Relaxed structures from a DFT study of H2 adsorbed on Si-terminated NiSi2(111)

They can include metastable forms and reference structures, such as a clean host or a free molecule. Learned potentials proposed many of the starting structures, and made any amorphous part.

A slab (H2Ni36Si72), relaxed in rev-vdW-DF2 with the first 54 atoms held:
110
Lattice="11.5344 0 0 -5.7672 9.9891 0 0 0 27.5" pbc="T T F"
Si 0 2.22 6
Si 3.845 2.22 6
Si 7.69 2.22 6
Si -1.922 5.55 6
Si 1.922 5.55 6
Si 5.767 5.55 6
Si -3.845 8.879 6
Si 0 8.879 6
Si 3.845 8.879 6
Ni 1.922 1.11 6.785
Ni 5.767 1.11 6.785
Ni 9.612 1.11 6.785
Ni 0 4.44 6.785
Ni 3.845 4.44 6.785
Ni 7.69 4.44 6.785
Ni -1.922 7.769 6.785
Ni 1.922 7.769 6.785
Ni 5.767 7.769 6.785
Si 0 0 7.57
Si 3.845 0 7.57
Si 7.69 0 7.57
Si -1.922 3.33 7.57
Si 1.922 3.33 7.57
Si 5.767 3.33 7.57
Si -3.845 6.659 7.57
Si 0 6.659 7.57
Si 3.845 6.659 7.57
Si 1.922 1.11 9.139
Si 5.767 1.11 9.139
Si 9.612 1.11 9.139
Si 0 4.44 9.139
Si 3.845 4.44 9.139
Si 7.69 4.44 9.139
Si -1.922 7.769 9.139
Si 1.922 7.769 9.139
Si 5.767 7.769 9.139
Ni 0 0 9.924
Ni 3.845 0 9.924
Ni 7.69 0 9.924
Ni -1.922 3.33 9.924
Ni 1.922 3.33 9.924
Ni 5.767 3.33 9.924
Ni -3.845 6.659 9.924
Ni 0 6.659 9.924
Ni 3.845 6.659 9.924
Si 0 2.22 10.709
Si 3.845 2.22 10.709
Si 7.69 2.22 10.709
Si -1.922 5.55 10.709
Si 1.922 5.55 10.709
Si 5.767 5.55 10.709
Si -3.845 8.879 10.709
Si 0 8.879 10.709
Si 3.845 8.879 10.709
Si -1.889 3.31 12.271
Si 1.956 3.31 12.271
Si 5.801 3.31 12.271
Si -3.811 6.64 12.271
Si 0.034 6.64 12.271
Si 3.879 6.64 12.271
Si -5.733 9.969 12.271
Si -1.889 9.969 12.271
Si 1.956 9.969 12.271
Ni 0.037 2.199 13.065
Ni 3.882 2.199 13.065
Ni 7.726 2.199 13.065
Ni -1.886 5.528 13.064
Ni 1.959 5.528 13.064
Ni 5.804 5.528 13.064
Ni -3.808 8.858 13.065
Ni 0.037 8.858 13.064
Ni 3.882 8.858 13.064
Si 1.962 1.087 13.851
Si 5.806 1.087 13.851
Si 9.651 1.087 13.851
Si 0.039 4.417 13.851
Si 3.884 4.417 13.85
Si 7.729 4.417 13.851
Si -1.883 7.747 13.851
Si 1.961 7.747 13.851
Si 5.806 7.747 13.851
Si 0.055 2.188 15.443
Si 3.9 2.188 15.443
Si 7.745 2.188 15.444
Si -1.867 5.518 15.443
Si 1.977 5.518 15.443
Si 5.822 5.518 15.443
Si -3.79 8.847 15.444
Si 0.055 8.847 15.443
Si 3.9 8.847 15.443
Ni 1.978 1.078 16.158
Ni 5.823 1.078 16.158
Ni 9.667 1.078 16.159
Ni 0.056 4.408 16.157
Ni 3.9 4.408 16.157
Ni 7.745 4.408 16.158
Ni -1.867 7.737 16.158
Ni 1.978 7.737 16.157
Ni 5.823 7.737 16.158
Si -1.867 3.299 16.882
Si 1.978 3.298 16.882
Si 5.821 3.299 16.882
Si -3.79 6.627 16.883
Si 0.055 6.628 16.882
Si 3.9 6.628 16.882
Si -5.712 9.957 16.883
Si -1.867 9.957 16.883
Si 1.977 9.956 16.882
H 7.372 2.305 19.877
H 8.071 2.051 19.985

A slab (H2Ni36Si72), relaxed in rev-vdW-DF2 with the first 54 atoms held:
110
Lattice="11.5344 0 0 -5.7672 9.9891 0 0 0 27.5" pbc="T T F"
Si 0 2.22 6
Si 3.845 2.22 6
Si 7.69 2.22 6
Si -1.922 5.55 6
Si 1.922 5.55 6
Si 5.767 5.55 6
Si -3.845 8.879 6
Si 0 8.879 6
Si 3.845 8.879 6
Ni 1.922 1.11 6.785
Ni 5.767 1.11 6.785
Ni 9.612 1.11 6.785
Ni 0 4.44 6.785
Ni 3.845 4.44 6.785
Ni 7.69 4.44 6.785
Ni -1.922 7.769 6.785
Ni 1.922 7.769 6.785
Ni 5.767 7.769 6.785
Si 0 0 7.57
Si 3.845 0 7.57
Si 7.69 0 7.57
Si -1.922 3.33 7.57
Si 1.922 3.33 7.57
Si 5.767 3.33 7.57
Si -3.845 6.659 7.57
Si 0 6.659 7.57
Si 3.845 6.659 7.57
Si 1.922 1.11 9.139
Si 5.767 1.11 9.139
Si 9.612 1.11 9.139
Si 0 4.44 9.139
Si 3.845 4.44 9.139
Si 7.69 4.44 9.139
Si -1.922 7.769 9.139
Si 1.922 7.769 9.139
Si 5.767 7.769 9.139
Ni 0 0 9.924
Ni 3.845 0 9.924
Ni 7.69 0 9.924
Ni -1.922 3.33 9.924
Ni 1.922 3.33 9.924
Ni 5.767 3.33 9.924
Ni -3.845 6.659 9.924
Ni 0 6.659 9.924
Ni 3.845 6.659 9.924
Si 0 2.22 10.709
Si 3.845 2.22 10.709
Si 7.69 2.22 10.709
Si -1.922 5.55 10.709
Si 1.922 5.55 10.709
Si 5.767 5.55 10.709
Si -3.845 8.879 10.709
Si 0 8.879 10.709
Si 3.845 8.879 10.709
Si -1.888 3.31 12.271
Si 1.957 3.31 12.271
Si 5.801 3.31 12.271
Si -3.811 6.64 12.271
Si 0.034 6.64 12.271
Si 3.879 6.64 12.271
Si -5.733 9.97 12.271
Si -1.888 9.97 12.271
Si 1.957 9.97 12.271
Ni 0.037 2.199 13.065
Ni 3.882 2.199 13.065
Ni 7.727 2.199 13.065
Ni -1.885 5.528 13.065
Ni 1.959 5.528 13.064
Ni 5.804 5.528 13.064
Ni -3.808 8.858 13.064
Ni 0.037 8.858 13.064
Ni 3.882 8.858 13.064
Si 1.962 1.087 13.851
Si 5.807 1.087 13.851
Si 9.651 1.087 13.85
Si 0.039 4.417 13.851
Si 3.884 4.417 13.851
Si 7.729 4.417 13.851
Si -1.883 7.747 13.851
Si 1.962 7.747 13.851
Si 5.807 7.747 13.851
Si 0.056 2.188 15.443
Si 3.9 2.188 15.444
Si 7.745 2.188 15.443
Si -1.867 5.518 15.444
Si 1.978 5.518 15.443
Si 5.823 5.518 15.443
Si -3.789 8.848 15.443
Si 0.056 8.848 15.443
Si 3.9 8.848 15.443
Ni 1.978 1.078 16.158
Ni 5.823 1.078 16.158
Ni 9.668 1.078 16.157
Ni 0.056 4.408 16.158
Ni 3.901 4.408 16.158
Ni 7.745 4.408 16.158
Ni -1.867 7.737 16.158
Ni 1.979 7.738 16.157
Ni 5.823 7.738 16.157
Si -1.867 3.297 16.882
Si 1.978 3.298 16.883
Si 5.823 3.298 16.883
Si -3.79 6.628 16.882
Si 0.057 6.628 16.881
Si 3.9 6.628 16.882
Si -5.712 9.957 16.882
Si -1.867 9.957 16.883
Si 1.978 9.957 16.882
H -1.858 5.189 19.787
H -1.825 5.864 20.115

A slab (H2Ni36Si72), relaxed in rev-vdW-DF2 with the first 54 atoms held:
110
Lattice="11.5344 0 0 -5.7672 9.9891 0 0 0 27.5" pbc="T T F"
Si 0 2.22 6
Si 3.845 2.22 6
Si 7.69 2.22 6
Si -1.922 5.55 6
Si 1.922 5.55 6
Si 5.767 5.55 6
Si -3.845 8.879 6
Si 0 8.879 6
Si 3.845 8.879 6
Ni 1.922 1.11 6.785
Ni 5.767 1.11 6.785
Ni 9.612 1.11 6.785
Ni 0 4.44 6.785
Ni 3.845 4.44 6.785
Ni 7.69 4.44 6.785
Ni -1.922 7.769 6.785
Ni 1.922 7.769 6.785
Ni 5.767 7.769 6.785
Si 0 0 7.57
Si 3.845 0 7.57
Si 7.69 0 7.57
Si -1.922 3.33 7.57
Si 1.922 3.33 7.57
Si 5.767 3.33 7.57
Si -3.845 6.659 7.57
Si 0 6.659 7.57
Si 3.845 6.659 7.57
Si 1.922 1.11 9.139
Si 5.767 1.11 9.139
Si 9.612 1.11 9.139
Si 0 4.44 9.139
Si 3.845 4.44 9.139
Si 7.69 4.44 9.139
Si -1.922 7.769 9.139
Si 1.922 7.769 9.139
Si 5.767 7.769 9.139
Ni 0 0 9.924
Ni 3.845 0 9.924
Ni 7.69 0 9.924
Ni -1.922 3.33 9.924
Ni 1.922 3.33 9.924
Ni 5.767 3.33 9.924
Ni -3.845 6.659 9.924
Ni 0 6.659 9.924
Ni 3.845 6.659 9.924
Si 0 2.22 10.709
Si 3.845 2.22 10.709
Si 7.69 2.22 10.709
Si -1.922 5.55 10.709
Si 1.922 5.55 10.709
Si 5.767 5.55 10.709
Si -3.845 8.879 10.709
Si 0 8.879 10.709
Si 3.845 8.879 10.709
Si -1.888 3.31 12.271
Si 1.957 3.31 12.271
Si 5.801 3.31 12.271
Si -3.811 6.64 12.271
Si 0.034 6.64 12.271
Si 3.879 6.639 12.271
Si -5.733 9.969 12.271
Si -1.888 9.969 12.271
Si 1.956 9.969 12.271
Ni 0.037 2.198 13.065
Ni 3.882 2.198 13.064
Ni 7.727 2.198 13.064
Ni -1.885 5.528 13.064
Ni 1.959 5.528 13.064
Ni 5.804 5.528 13.064
Ni -3.808 8.858 13.064
Ni 0.037 8.858 13.065
Ni 3.882 8.858 13.064
Si 1.962 1.087 13.851
Si 5.807 1.087 13.851
Si 9.651 1.087 13.851
Si 0.039 4.417 13.851
Si 3.884 4.417 13.85
Si 7.729 4.417 13.851
Si -1.883 7.746 13.851
Si 1.962 7.746 13.851
Si 5.807 7.746 13.85
Si 0.056 2.187 15.444
Si 3.9 2.187 15.443
Si 7.745 2.187 15.443
Si -1.867 5.517 15.443
Si 1.978 5.517 15.443
Si 5.823 5.517 15.443
Si -3.789 8.847 15.443
Si 0.056 8.847 15.444
Si 3.9 8.847 15.443
Ni 1.978 1.077 16.159
Ni 5.823 1.077 16.158
Ni 9.668 1.077 16.157
Ni 0.056 4.407 16.158
Ni 3.901 4.407 16.157
Ni 7.745 4.407 16.158
Ni -1.867 7.737 16.158
Ni 1.978 7.737 16.158
Ni 5.823 7.736 16.157
Si -1.867 3.297 16.883
Si 1.979 3.298 16.882
Si 5.823 3.297 16.882
Si -3.789 6.627 16.882
Si 0.056 6.627 16.883
Si 3.901 6.627 16.882
Si -5.712 9.955 16.881
Si -1.867 9.957 16.883
Si 1.978 9.957 16.883
H 0.416 1.946 19.732
H -0.121 2.225 20.177

A slab (H2Ni36Si72), relaxed in rev-vdW-DF2 with the first 54 atoms held:
110
Lattice="11.5344 0 0 -5.7672 9.9891 0 0 0 27.5" pbc="T T F"
Si 0 2.22 6
Si 3.845 2.22 6
Si 7.69 2.22 6
Si -1.922 5.55 6
Si 1.922 5.55 6
Si 5.767 5.55 6
Si -3.845 8.879 6
Si 0 8.879 6
Si 3.845 8.879 6
Ni 1.922 1.11 6.785
Ni 5.767 1.11 6.785
Ni 9.612 1.11 6.785
Ni 0 4.44 6.785
Ni 3.845 4.44 6.785
Ni 7.69 4.44 6.785
Ni -1.922 7.769 6.785
Ni 1.922 7.769 6.785
Ni 5.767 7.769 6.785
Si 0 0 7.57
Si 3.845 0 7.57
Si 7.69 0 7.57
Si -1.922 3.33 7.57
Si 1.922 3.33 7.57
Si 5.767 3.33 7.57
Si -3.845 6.659 7.57
Si 0 6.659 7.57
Si 3.845 6.659 7.57
Si 1.922 1.11 9.139
Si 5.767 1.11 9.139
Si 9.612 1.11 9.139
Si 0 4.44 9.139
Si 3.845 4.44 9.139
Si 7.69 4.44 9.139
Si -1.922 7.769 9.139
Si 1.922 7.769 9.139
Si 5.767 7.769 9.139
Ni 0 0 9.924
Ni 3.845 0 9.924
Ni 7.69 0 9.924
Ni -1.922 3.33 9.924
Ni 1.922 3.33 9.924
Ni 5.767 3.33 9.924
Ni -3.845 6.659 9.924
Ni 0 6.659 9.924
Ni 3.845 6.659 9.924
Si 0 2.22 10.709
Si 3.845 2.22 10.709
Si 7.69 2.22 10.709
Si -1.922 5.55 10.709
Si 1.922 5.55 10.709
Si 5.767 5.55 10.709
Si -3.845 8.879 10.709
Si 0 8.879 10.709
Si 3.845 8.879 10.709
Si -1.888 3.31 12.271
Si 1.957 3.31 12.271
Si 5.802 3.31 12.271
Si -3.81 6.64 12.271
Si 0.035 6.64 12.271
Si 3.879 6.64 12.271
Si -5.733 9.969 12.271
Si -1.888 9.969 12.271
Si 1.957 9.969 12.271
Ni 0.037 2.199 13.065
Ni 3.882 2.199 13.064
Ni 7.727 2.199 13.065
Ni -1.885 5.528 13.064
Ni 1.96 5.528 13.065
Ni 5.804 5.528 13.064
Ni -3.808 8.858 13.064
Ni 0.037 8.858 13.064
Ni 3.882 8.858 13.064
Si 1.962 1.087 13.85
Si 5.807 1.087 13.851
Si 9.652 1.087 13.851
Si 0.04 4.417 13.851
Si 3.884 4.417 13.851
Si 7.729 4.417 13.851
Si -1.883 7.747 13.851
Si 1.962 7.747 13.851
Si 5.807 7.747 13.851
Si 0.056 2.188 15.443
Si 3.901 2.188 15.443
Si 7.746 2.188 15.444
Si -1.867 5.518 15.443
Si 1.979 5.517 15.444
Si 5.823 5.517 15.443
Si -3.789 8.847 15.443
Si 0.056 8.847 15.443
Si 3.901 8.847 15.443
Ni 1.979 1.077 16.157
Ni 5.823 1.078 16.158
Ni 9.668 1.078 16.158
Ni 0.056 4.408 16.158
Ni 3.901 4.408 16.158
Ni 7.746 4.407 16.158
Ni -1.867 7.737 16.158
Ni 1.978 7.737 16.158
Ni 5.823 7.737 16.157
Si -1.866 3.298 16.883
Si 1.978 3.296 16.882
Si 5.823 3.298 16.883
Si -3.789 6.627 16.882
Si 0.055 6.628 16.882
Si 3.901 6.628 16.882
Si -5.711 9.957 16.882
Si -1.867 9.957 16.882
Si 1.978 9.957 16.883
H 1.816 5.175 19.764
H 2.037 5.776 20.158

A slab (H2Ni36Si72), relaxed in rev-vdW-DF2 with the first 54 atoms held:
110
Lattice="11.5344 0 0 -5.7672 9.9891 0 0 0 27.5" pbc="T T F"
Si 0 2.22 6
Si 3.845 2.22 6
Si 7.69 2.22 6
Si -1.922 5.55 6
Si 1.922 5.55 6
Si 5.767 5.55 6
Si -3.845 8.879 6
Si 0 8.879 6
Si 3.845 8.879 6
Ni 1.922 1.11 6.785
Ni 5.767 1.11 6.785
Ni 9.612 1.11 6.785
Ni 0 4.44 6.785
Ni 3.845 4.44 6.785
Ni 7.69 4.44 6.785
Ni -1.922 7.769 6.785
Ni 1.922 7.769 6.785
Ni 5.767 7.769 6.785
Si 0 0 7.57
Si 3.845 0 7.57
Si 7.69 0 7.57
Si -1.922 3.33 7.57
Si 1.922 3.33 7.57
Si 5.767 3.33 7.57
Si -3.845 6.659 7.57
Si 0 6.659 7.57
Si 3.845 6.659 7.57
Si 1.922 1.11 9.139
Si 5.767 1.11 9.139
Si 9.612 1.11 9.139
Si 0 4.44 9.139
Si 3.845 4.44 9.139
Si 7.69 4.44 9.139
Si -1.922 7.769 9.139
Si 1.922 7.769 9.139
Si 5.767 7.769 9.139
Ni 0 0 9.924
Ni 3.845 0 9.924
Ni 7.69 0 9.924
Ni -1.922 3.33 9.924
Ni 1.922 3.33 9.924
Ni 5.767 3.33 9.924
Ni -3.845 6.659 9.924
Ni 0 6.659 9.924
Ni 3.845 6.659 9.924
Si 0 2.22 10.709
Si 3.845 2.22 10.709
Si 7.69 2.22 10.709
Si -1.922 5.55 10.709
Si 1.922 5.55 10.709
Si 5.767 5.55 10.709
Si -3.845 8.879 10.709
Si 0 8.879 10.709
Si 3.845 8.879 10.709
Si -1.888 3.31 12.271
Si 1.956 3.31 12.271
Si 5.801 3.31 12.271
Si -3.811 6.639 12.271
Si 0.034 6.639 12.271
Si 3.879 6.639 12.271
Si -5.733 9.969 12.271
Si -1.888 9.969 12.271
Si 1.956 9.969 12.271
Ni 0.037 2.198 13.065
Ni 3.882 2.198 13.064
Ni 7.727 2.198 13.064
Ni -1.886 5.528 13.064
Ni 1.959 5.528 13.065
Ni 5.804 5.528 13.065
Ni -3.808 8.858 13.064
Ni 0.037 8.858 13.064
Ni 3.882 8.858 13.064
Si 1.962 1.087 13.851
Si 5.806 1.087 13.85
Si 9.651 1.087 13.851
Si 0.039 4.417 13.851
Si 3.884 4.417 13.851
Si 7.729 4.417 13.851
Si -1.883 7.746 13.851
Si 1.962 7.746 13.85
Si 5.807 7.747 13.851
Si 0.055 2.188 15.444
Si 3.9 2.188 15.443
Si 7.745 2.187 15.443
Si -1.867 5.517 15.443
Si 1.978 5.517 15.443
Si 5.823 5.517 15.444
Si -3.79 8.847 15.443
Si 0.055 8.847 15.443
Si 3.9 8.847 15.443
Ni 1.978 1.077 16.158
Ni 5.823 1.077 16.157
Ni 9.668 1.077 16.158
Ni 0.056 4.407 16.158
Ni 3.901 4.407 16.159
Ni 7.745 4.407 16.158
Ni -1.867 7.737 16.158
Ni 1.977 7.737 16.157
Ni 5.823 7.737 16.158
Si -1.867 3.297 16.883
Si 1.978 3.297 16.883
Si 5.823 3.296 16.881
Si -3.789 6.627 16.883
Si 0.055 6.627 16.882
Si 3.899 6.628 16.882
Si -5.712 9.957 16.883
Si -1.867 9.957 16.882
Si 1.978 9.957 16.882
H 5.418 5.322 19.783
H 6.032 5.492 20.182
